Relaxed structures from a DFT study of gaseous RuMe4; name: tetramethylruthenium

They can include metastable forms and fragments. An ion may have rearranged or come apart. Learned potentials proposed many of the starting structures.

The neutral form of RuMe4 (4 C, 12 H and 1 Ru atoms, singlet), relaxed in ωB97X-D3(BJ):
17
pbc="F F F"
Ru 0.001 0.001 0.001
C -0.826 -1.703 0.599
H -1.709 -1.937 -0.024
H -1.146 -1.62 1.655
H -0.098 -2.531 0.511
C -1.333 1.466 0.137
H -1.675 1.574 1.183
H -0.883 2.421 -0.193
H -2.207 1.243 -0.503
C 1.565 0.416 1.15
H 1.247 0.511 2.205
H 2.03 1.368 0.831
H 2.317 -0.391 1.076
C 0.594 -0.179 -1.886
H -0.27 -0.412 -2.536
H 1.337 -0.992 -1.974
H 1.055 0.766 -2.231

The cation of RuMe4 (4 C, 12 H and 1 Ru atoms, charge +1, doublet), relaxed in ωB97X-D3(BJ):
17
pbc="F F F"
Ru 0 -0.001 0.001
C -0.789 -1.694 0.619
H -1.652 -1.861 -0.053
H -1.131 -1.589 1.662
H -0.056 -2.511 0.512
C -1.323 1.451 0.122
H -1.6 1.488 1.192
H -0.863 2.404 -0.189
H -2.205 1.206 -0.494
C 1.555 0.395 1.14
H 1.231 0.521 2.187
H 1.955 1.348 0.745
H 2.306 -0.406 1.041
C 0.558 -0.152 -1.881
H -0.311 -0.41 -2.509
H 1.296 -0.976 -1.887
H 1.031 0.789 -2.208

The anion of RuMe4 (4 C, 12 H and 1 Ru atoms, charge -1, doublet), relaxed in ωB97X-D3(BJ):
17
pbc="F F F"
Ru -0.3 -0.046 0.104
C -0.39 -2.135 0.539
H -1.137 -2.688 -0.071
H -0.611 -2.362 1.605
H 0.599 -2.588 0.317
C -1.188 1.895 0.003
H -1.529 2.283 0.987
H -0.43 2.614 -0.376
H -2.056 1.955 -0.689
C 1.242 0.421 1.307
H 0.815 0.479 2.336
H 1.7 1.405 1.083
H 2.043 -0.344 1.323
C 0.259 -0.193 -1.822
H -0.667 -0.454 -2.387
H 1 -0.995 -2.011
H 0.65 0.753 -2.247
